Relaxed structures from a DFT study of Te on Si's site at the Frank partial of interstitial type in Si (Fd-3m)

They can include metastable forms and reference structures, such as a clean host or a free molecule. Learned potentials proposed many of the starting structures, and made any amorphous part.

The defect in the dipole's cell (Si623Te), relaxed in r2SCAN:
624
Lattice="20.0514 -20.3168 -0.0005 20.2121 20.3168 -0.0013 0 0 15.3992" pbc="T T T"
Si 25.356 -12.399 0.021
Si 18.636 -9.769 0.017
Si 14.129 -9.133 0
Si 20.883 -9.031 0.039
Si 14.141 -6.75 0.04
Si 27.947 3.257 0.009
Si 25.555 6.808 0.026
Si 18.802 9.021 0.036
Si 21.05 9.772 0.012
Si 14.339 12.395 0.025
Si 25.37 -10.058 0.06
Si 27.656 -9.533 0.105
Si 27.653 -7.153 0.122
Si 20.897 -6.687 0.078
Si 29.922 -6.587 0.142
Si 23.171 -6.021 0.101
Si 16.372 -5.888 0.066
Si 23.191 -3.658 0.139
Si 16.383 -3.512 0.117
Si 11.799 -2.807 0.118
Si 18.659 -2.737 0.127
Si 21.035 2.752 0.121
Si 23.311 3.537 0.104
Si 16.453 3.604 0.137
Si 23.329 5.92 0.056
Si 16.498 5.98 0.098
Si 9.778 6.557 0.133
Si 18.776 6.67 0.074
Si 12.043 7.136 0.12
Si 12.041 9.516 0.106
Si 14.324 10.052 0.06
Si 29.945 -4.197 0.192
Si 25.471 -3.007 0.163
Si 25.242 -0.651 0.242
Si 18.704 -0.365 0.189
Si 20.974 0.381 0.187
Si 14.167 2.894 0.166
Si 9.758 4.162 0.176
Si 14.174 0.474 0.278
Si 11.914 -0.293 0.424
Te 27.677 0.243 0.573
Si 8.299 -1.336 1.471
Si 31.359 1.357 1.505
Si 6.012 -1.133 1.596
Si 33.653 1.148 1.617
Si 35.852 -1.948 1.739
Si 33.745 -1.116 1.659
Si 5.951 1.127 1.654
Si 3.841 1.956 1.739
Si 37.806 1.98 1.736
Si 22.087 18.352 1.731
Si 19.741 -19.146 1.752
Si 17.556 -15.995 1.836
Si 6.386 -4.762 1.838
Si 8.505 -3.63 1.837
Si 31.171 3.671 1.822
Si 33.297 4.79 1.834
Si 22.129 16.011 1.833
Si 19.94 19.16 1.751
Si 24.116 -16.062 1.869
Si 19.751 -15.206 1.855
Si 26.441 -13.256 1.945
Si 13.076 -13.196 1.861
Si 19.749 -12.875 1.897
Si 15.26 -12.228 1.887
Si 21.984 -12.152 1.92
Si 15.269 -9.869 1.923
Si 10.81 -9.557 1.885
Si 17.497 -9.02 1.946
Si 10.858 -7.183 1.884
Si 33.331 -4.741 1.91
Si 35.625 -4.247 1.873
Si 6.361 4.737 1.898
Si 28.846 7.237 1.872
Si 22.198 9.034 1.94
Si 28.89 9.608 1.885
Si 24.424 9.9 1.917
Si 17.707 12.153 1.92
Si 24.432 12.255 1.882
Si 19.941 12.885 1.895
Si 26.616 13.23 1.861
Si 19.936 15.216 1.853
Si 28.741 -10.449 2.034
Si 22.003 -9.818 1.962
Si 24.28 -9.199 1.989
Si 24.297 -6.84 2.026
Si 17.512 -6.658 1.988
Si 12.978 -6.021 1.968
Si 19.773 -5.89 2.008
Si 12.968 -3.588 2.033
Si 19.802 -3.526 2.05
Si 15.227 -2.732 2.049
Si 24.492 2.744 2.014
Si 19.885 3.531 2.043
Si 26.74 3.658 2.003
Si 19.919 5.895 2.002
Si 26.722 6.075 1.951
Si 13.11 6.204 2.049
Si 22.18 6.671 1.979
Si 15.39 6.825 2.02
Si 8.694 7.49 2.043
Si 15.412 9.188 1.987
Si 17.687 9.818 1.959
Si 10.958 10.428 2.036
Si 13.255 13.25 1.951
Si 31.007 -7.515 2.053
Si 26.581 -6.233 2.054
Si 26.605 -3.833 2.099
Si 22.088 -2.802 2.07
Si 22.095 -0.422 2.124
Si 17.567 0.423 2.122
Si 17.597 2.799 2.065
Si 10.793 3.155 2.136
Si 13.072 3.798 2.082
Si 28.909 -3.294 2.195
Si 15.303 -0.339 2.176
Si 24.354 0.34 2.179
Si 10.877 0.719 2.424
Si 28.934 -0.968 2.715
Si 8.825 -0.066 3.333
Si 30.926 0.066 3.387
Si 5.034 -1.923 3.543
Si 32.583 -1.603 3.596
Si 2.88 -1.156 3.646
Si 7.151 1.597 3.573
Si 34.646 1.943 3.556
Si 20.754 -18.343 3.682
Si 36.842 -1.143 3.668
Si 2.841 1.156 3.663
Si 36.8 1.171 3.651
Si 34.503 4.236 3.749
Si 18.928 18.356 3.68
Si 20.827 -16.002 3.775
Si 23.045 -15.266 3.797
Si 16.461 -15.226 3.766
Si 23.075 -12.954 3.842
Si 16.427 -12.904 3.807
Si 18.64 -12.1 3.826
Si 11.953 -10.225 3.811
Si 9.71 -6.53 3.799
Si 5.181 -4.212 3.753
Si 9.729 -4.143 3.786
Si 32.248 -3.884 3.832
Si 7.445 3.88 3.82
Si 29.965 4.175 3.779
Si 29.986 6.569 3.791
Si 32.12 7.727 3.791
Si 25.584 9.2 3.845
Si 27.744 10.264 3.81
Si 21.052 12.113 3.823
Si 27.789 12.626 3.791
Si 23.263 12.926 3.803
Si 16.616 12.957 3.842
Si 23.225 15.247 3.763
Si 16.644 15.271 3.8
Si 18.859 16.013 3.774
Si 25.356 -12.401 3.872
Si 25.371 -10.06 3.912
Si 18.645 -9.76 3.867
Si 14.113 -9.16 3.851
Si 20.894 -9.015 3.89
Si 14.131 -6.768 3.89
Si 20.917 -6.665 3.929
Si 16.364 -5.899 3.916
Si 27.899 2.823 3.928
Si 23.331 3.523 3.943
Si 23.34 5.91 3.9
Si 16.497 5.979 3.948
Si 18.776 6.669 3.924
Si 25.569 6.808 3.876
Si 18.801 9.021 3.886
Si 21.048 9.772 3.862
Si 14.324 10.051 3.911
Si 14.339 12.394 3.877
Si 27.656 -9.536 3.957
Si 27.657 -7.157 3.978
Si 29.933 -6.614 4.012
Si 23.197 -5.982 3.952
Si 23.235 -3.606 3.992
Si 16.378 -3.519 3.967
Si 25.522 -2.902 4.025
Si 11.799 -2.807 3.968
Si 18.654 -2.741 3.979
Si 18.701 -0.369 4.042
Si 20.972 0.376 4.043
Si 21.045 2.748 3.966
Si 14.166 2.894 4.016
Si 16.453 3.604 3.987
Si 9.758 4.162 4.026
Si 9.778 6.557 3.983
Si 12.043 7.136 3.971
Si 12.041 9.515 3.959
Si 29.948 -4.236 4.084
Si 25.517 -0.481 4.118
Si 14.174 0.474 4.128
Si 11.914 -0.293 4.274
Si 27.779 0.284 4.32
Si 8.298 -1.335 5.32
Si 6.011 -1.133 5.445
Si 31.401 1.354 5.365
Si 33.758 -1.116 5.531
Si 5.95 1.128 5.503
Si 33.687 1.147 5.468
Si 19.741 -19.145 5.603
Si 35.862 -1.951 5.603
Si 3.84 1.955 5.589
Si 37.806 1.981 5.587
Si 22.085 18.355 5.58
Si 19.938 19.161 5.602
Si 24.116 -16.063 5.719
Si 17.555 -15.994 5.686
Si 19.751 -15.204 5.704
Si 13.077 -13.202 5.713
Si 19.751 -12.873 5.747
Si 15.261 -12.228 5.736
Si 10.808 -9.567 5.736
Si 10.856 -7.189 5.733
Si 6.385 -4.761 5.687
Si 35.627 -4.25 5.725
Si 8.503 -3.63 5.687
Si 31.185 3.657 5.683
Si 6.361 4.736 5.748
Si 33.304 4.788 5.685
Si 28.838 7.219 5.727
Si 28.887 9.598 5.732
Si 24.43 12.256 5.731
Si 19.94 12.885 5.744
Si 26.614 13.231 5.71
Si 19.935 15.217 5.703
Si 22.127 16.015 5.681
Si 26.442 -13.257 5.796
Si 21.986 -12.148 5.769
Si 15.269 -9.871 5.773
Si 22.008 -9.813 5.811
Si 24.284 -9.19 5.837
Si 17.498 -9.018 5.795
Si 17.515 -6.657 5.837
Si 12.976 -6.027 5.818
Si 33.332 -4.739 5.758
Si 19.92 5.893 5.849
Si 26.721 6.049 5.798
Si 22.184 6.666 5.823
Si 22.199 9.03 5.787
Si 15.412 9.187 5.837
Si 17.686 9.818 5.808
Si 24.423 9.9 5.765
Si 17.707 12.154 5.77
Si 13.255 13.251 5.803
Si 28.742 -10.45 5.886
Si 31.011 -7.525 5.918
Si 24.306 -6.827 5.874
Si 26.588 -6.212 5.901
Si 19.778 -5.885 5.857
Si 26.622 -3.805 5.94
Si 12.966 -3.591 5.883
Si 19.809 -3.521 5.898
Si 22.096 -2.792 5.918
Si 15.225 -2.735 5.899
Si 24.473 2.746 5.883
Si 17.6 2.798 5.912
Si 19.89 3.529 5.889
Si 26.731 3.604 5.853
Si 13.071 3.798 5.932
Si 13.11 6.203 5.899
Si 15.389 6.824 5.87
Si 8.694 7.489 5.894
Si 10.961 10.421 5.896
Si 28.9 -3.167 6.009
Si 22.124 -0.415 5.968
Si 15.301 -0.34 6.026
Si 17.566 0.422 5.973
Si 24.391 0.35 6.016
Si 10.792 3.155 5.985
Si 28.82 -0.728 6.313
Si 10.876 0.719 6.273
Si 8.824 -0.066 7.183
Si 30.866 0.073 7.216
Si 5.033 -1.921 7.392
Si 32.54 -1.591 7.439
Si 7.15 1.596 7.423
Si 34.653 1.942 7.415
Si 20.754 -18.342 7.532
Si 2.878 -1.156 7.497
Si 36.851 -1.142 7.526
Si 2.84 1.156 7.514
Si 36.807 1.171 7.506
Si 18.935 18.355 7.536
Si 20.829 -16 7.624
Si 23.046 -15.264 7.646
Si 16.462 -15.226 7.616
Si 9.707 -6.535 7.648
Si 5.18 -4.209 7.602
Si 9.726 -4.145 7.635
Si 29.963 4.173 7.63
Si 34.505 4.234 7.603
Si 29.986 6.565 7.644
Si 32.12 7.727 7.64
Si 27.785 12.621 7.639
Si 23.259 12.934 7.648
Si 23.222 15.253 7.61
Si 18.86 16.012 7.626
Si 23.078 -12.951 7.691
Si 16.427 -12.904 7.657
Si 25.358 -12.397 7.721
Si 18.641 -12.099 7.675
Si 11.954 -10.225 7.662
Si 18.646 -9.759 7.717
Si 14.114 -9.16 7.7
Si 20.895 -9.013 7.738
Si 14.132 -6.768 7.74
Si 32.247 -3.877 7.679
Si 7.445 3.879 7.67
Si 25.565 6.792 7.722
Si 18.8 9.021 7.735
Si 25.58 9.187 7.689
Si 21.048 9.771 7.708
Si 27.741 10.256 7.657
Si 21.052 12.113 7.671
Si 14.34 12.395 7.727
Si 16.618 12.956 7.694
Si 16.644 15.27 7.653
Si 25.373 -10.054 7.76
Si 27.658 -9.527 7.805
Si 27.655 -7.145 7.823
Si 20.92 -6.662 7.778
Si 29.92 -6.567 7.846
Si 23.199 -5.976 7.8
Si 16.367 -5.898 7.765
Si 23.241 -3.599 7.84
Si 16.38 -3.518 7.816
Si 11.797 -2.809 7.817
Si 18.658 -2.739 7.826
Si 21.039 2.75 7.819
Si 27.894 2.833 7.8
Si 23.317 3.532 7.803
Si 16.454 3.603 7.835
Si 23.332 5.914 7.754
Si 16.497 5.979 7.797
Si 9.778 6.555 7.833
Si 18.775 6.669 7.771
Si 12.044 7.131 7.824
Si 12.043 9.509 7.813
Si 14.324 10.051 7.762
Si 29.936 -4.168 7.899
Si 25.526 -2.89 7.869
Si 18.709 -0.367 7.887
Si 20.985 0.378 7.885
Si 14.167 2.893 7.865
Si 9.757 4.16 7.876
Si 25.517 -0.468 7.973
Si 14.171 0.473 7.977
Si 11.911 -0.294 8.123
Si 27.774 0.309 8.146
Si 8.299 -1.334 9.169
Si 31.381 1.354 9.201
Si 6.011 -1.133 9.295
Si 33.669 1.149 9.315
Si 35.844 -1.946 9.446
Si 33.734 -1.113 9.37
Si 5.95 1.128 9.354
Si 3.84 1.956 9.439
Si 37.809 1.982 9.441
Si 22.089 18.353 9.434
Si 19.743 -19.146 9.455
Si 17.56 -15.993 9.535
Si 6.385 -4.759 9.535
Si 8.503 -3.629 9.536
Si 31.183 3.657 9.535
Si 33.303 4.789 9.537
Si 22.129 16.012 9.533
Si 19.943 19.161 9.455
Si 24.116 -16.062 9.569
Si 19.755 -15.203 9.553
Si 26.442 -13.256 9.644
Si 13.076 -13.201 9.563
Si 19.753 -12.872 9.595
Si 15.26 -12.228 9.585
Si 21.988 -12.146 9.618
Si 15.269 -9.87 9.622
Si 10.809 -9.564 9.585
Si 17.498 -9.018 9.644
Si 10.857 -7.187 9.582
Si 33.328 -4.735 9.606
Si 35.624 -4.247 9.574
Si 6.361 4.737 9.598
Si 28.838 7.225 9.577
Si 22.196 9.036 9.636
Si 28.889 9.603 9.581
Si 24.416 9.912 9.602
Si 17.708 12.153 9.62
Si 24.427 12.264 9.572
Si 19.942 12.884 9.594
Si 26.613 13.234 9.557
Si 19.937 15.215 9.554
Si 28.741 -10.448 9.732
Si 22.009 -9.812 9.66
Si 24.285 -9.187 9.686
Si 24.306 -6.824 9.722
Si 17.515 -6.656 9.686
Si 26.587 -6.208 9.749
Si 12.976 -6.025 9.667
Si 19.778 -5.884 9.705
Si 12.966 -3.59 9.732
Si 19.809 -3.521 9.747
Si 15.226 -2.734 9.747
Si 24.47 2.751 9.738
Si 19.885 3.531 9.74
Si 26.726 3.621 9.713
Si 19.916 5.895 9.698
Si 26.717 6.064 9.654
Si 13.111 6.2 9.75
Si 22.177 6.672 9.674
Si 15.39 6.824 9.72
Si 8.695 7.49 9.742
Si 15.413 9.187 9.687
Si 17.688 9.817 9.659
Si 10.957 10.434 9.737
Si 13.253 13.255 9.651
Si 31.003 -7.504 9.75
Si 26.621 -3.799 9.784
Si 22.096 -2.79 9.765
Si 22.12 -0.413 9.819
Si 17.565 0.422 9.817
Si 17.597 2.798 9.763
Si 10.793 3.154 9.835
Si 13.072 3.796 9.782
Si 28.896 -3.149 9.856
Si 15.301 -0.34 9.873
Si 24.385 0.354 9.865
Si 10.876 0.719 10.123
Si 28.808 -0.704 10.158
Si 8.825 -0.066 11.033
Si 30.858 0.083 11.071
Si 5.037 -1.924 11.243
Si 32.532 -1.586 11.289
Si 2.883 -1.156 11.348
Si 7.151 1.597 11.273
Si 34.643 1.944 11.262
Si 20.755 -18.343 11.384
Si 36.841 -1.142 11.369
Si 2.841 1.156 11.365
Si 36.798 1.172 11.354
Si 18.927 18.355 11.382
Si 20.828 -16.001 11.475
Si 23.045 -15.265 11.496
Si 16.468 -15.224 11.464
Si 23.076 -12.953 11.54
Si 16.431 -12.901 11.505
Si 18.643 -12.098 11.523
Si 11.952 -10.221 11.513
Si 14.113 -9.158 11.55
Si 9.71 -6.527 11.496
Si 5.182 -4.212 11.453
Si 9.729 -4.14 11.483
Si 32.245 -3.874 11.53
Si 7.445 3.88 11.519
Si 29.966 4.186 11.481
Si 34.512 4.238 11.45
Si 29.985 6.577 11.496
Si 25.545 6.843 11.549
Si 32.12 7.732 11.49
Si 25.576 9.223 11.524
Si 27.742 10.272 11.501
Si 21.053 12.113 11.522
Si 27.789 12.632 11.485
Si 23.264 12.926 11.501
Si 16.617 12.957 11.543
Si 23.226 15.246 11.463
Si 16.644 15.271 11.5
Si 18.859 16.012 11.474
Si 25.356 -12.399 11.569
Si 25.371 -10.057 11.608
Si 18.647 -9.758 11.565
Si 20.895 -9.013 11.587
Si 14.131 -6.767 11.589
Si 20.918 -6.663 11.627
Si 23.198 -5.978 11.649
Si 16.365 -5.898 11.614
Si 23.328 5.92 11.602
Si 16.497 5.979 11.647
Si 18.776 6.669 11.623
Si 18.801 9.02 11.586
Si 21.049 9.773 11.561
Si 14.324 10.052 11.61
Si 14.338 12.396 11.574
Si 27.657 -9.532 11.653
Si 27.653 -7.151 11.668
Si 29.918 -6.574 11.69
Si 29.934 -4.177 11.733
Si 23.236 -3.602 11.688
Si 16.377 -3.519 11.665
Si 25.522 -2.894 11.714
Si 11.8 -2.806 11.667
Si 18.654 -2.74 11.674
Si 18.698 -0.368 11.733
Si 20.967 0.378 11.727
Si 21.036 2.752 11.67
Si 14.167 2.893 11.716
Si 27.884 2.863 11.658
Si 23.315 3.536 11.654
Si 16.453 3.604 11.686
Si 9.758 4.161 11.726
Si 9.778 6.557 11.682
Si 12.043 7.136 11.67
Si 12.041 9.516 11.656
Si 25.509 -0.47 11.819
Si 14.174 0.473 11.827
Si 11.914 -0.293 11.973
Si 27.751 0.339 11.99
Si 8.3 -1.335 13.021
Si 6.013 -1.133 13.146
Si 31.373 1.374 13.058
Si 33.732 -1.114 13.217
Si 5.952 1.127 13.204
Si 33.661 1.149 13.163
Si 19.739 -19.146 13.304
Si 35.842 -1.945 13.295
Si 3.842 1.956 13.289
Si 37.802 1.98 13.289
Si 22.088 18.352 13.28
Si 19.942 19.16 13.3
Si 24.116 -16.062 13.419
Si 17.556 -15.994 13.386
Si 19.751 -15.205 13.404
Si 13.088 -13.186 13.41
Si 19.749 -12.875 13.446
Si 15.268 -12.22 13.432
Si 10.807 -9.555 13.435
Si 10.856 -7.181 13.431
Si 6.387 -4.762 13.387
Si 35.624 -4.247 13.422
Si 8.505 -3.63 13.387
Si 31.201 3.687 13.38
Si 6.361 4.737 13.447
Si 33.316 4.804 13.38
Si 28.832 7.246 13.423
Si 28.884 9.615 13.427
Si 24.433 12.256 13.43
Si 19.941 12.884 13.444
Si 26.617 13.23 13.41
Si 19.936 15.216 13.403
Si 22.13 16.011 13.382
Si 26.442 -13.255 13.494
Si 21.984 -12.151 13.468
Si 15.273 -9.863 13.471
Si 22.004 -9.817 13.51
Si 24.281 -9.196 13.535
Si 17.5 -9.016 13.493
Si 17.515 -6.655 13.535
Si 12.977 -6.021 13.517
Si 33.331 -4.738 13.453
Si 26.689 3.736 13.508
Si 19.918 5.895 13.55
Si 26.683 6.123 13.472
Si 22.179 6.673 13.526
Si 22.199 9.035 13.488
Si 15.413 9.188 13.536
Si 17.687 9.818 13.509
Si 24.424 9.901 13.462
Si 17.708 12.153 13.469
Si 13.253 13.253 13.499
Si 28.741 -10.448 13.582
Si 31.004 -7.508 13.597
Si 24.298 -6.835 13.57
Si 26.582 -6.227 13.596
Si 19.775 -5.887 13.554
Si 26.61 -3.824 13.622
Si 12.967 -3.588 13.582
Si 19.804 -3.523 13.595
Si 22.089 -2.797 13.613
Si 15.227 -2.733 13.598
Si 17.596 2.799 13.613
Si 24.472 2.766 13.589
Si 19.884 3.531 13.591
Si 13.072 3.798 13.631
Si 13.111 6.203 13.598
Si 15.39 6.825 13.57
Si 8.694 7.491 13.592
Si 10.957 10.432 13.585
Si 28.895 -3.197 13.701
Si 22.092 -0.416 13.661
Si 15.302 -0.339 13.725
Si 17.567 0.423 13.669
Si 24.345 0.353 13.686
Si 10.793 3.155 13.685
Si 28.889 -0.752 13.912
Si 10.877 0.719 13.973
Si 8.826 -0.066 14.883
Si 30.874 0.081 14.92
Si 5.035 -1.923 15.092
Si 32.535 -1.596 15.136
Si 7.152 1.597 15.123
Si 34.635 1.941 15.111
Si 20.755 -18.343 15.231
Si 2.88 -1.157 15.196
Si 36.848 -1.142 15.214
Si 2.841 1.155 15.213
Si 36.793 1.172 15.204
Si 18.932 18.355 15.229
Si 20.828 -16.001 15.324
Si 23.045 -15.265 15.346
Si 16.46 -15.229 15.316
Si 9.709 -6.531 15.348
Si 5.183 -4.212 15.303
Si 9.729 -4.143 15.335
Si 34.502 4.234 15.302
Si 30.025 4.337 15.309
Si 30.043 6.679 15.333
Si 32.157 7.795 15.335
Si 27.789 12.623 15.34
Si 23.226 15.247 15.313
Si 16.643 15.271 15.35
Si 18.859 16.013 15.324
Si 23.075 -12.953 15.391
Si 16.422 -12.908 15.356
Si 18.635 -12.107 15.375
Si 11.977 -10.179 15.36
Si 32.251 -3.885 15.38
Si 7.445 3.88 15.369
Si 25.579 9.196 15.393
Si 27.742 10.261 15.359
Si 21.053 12.113 15.372
Si 23.265 12.927 15.352
Si 16.617 12.957 15.392
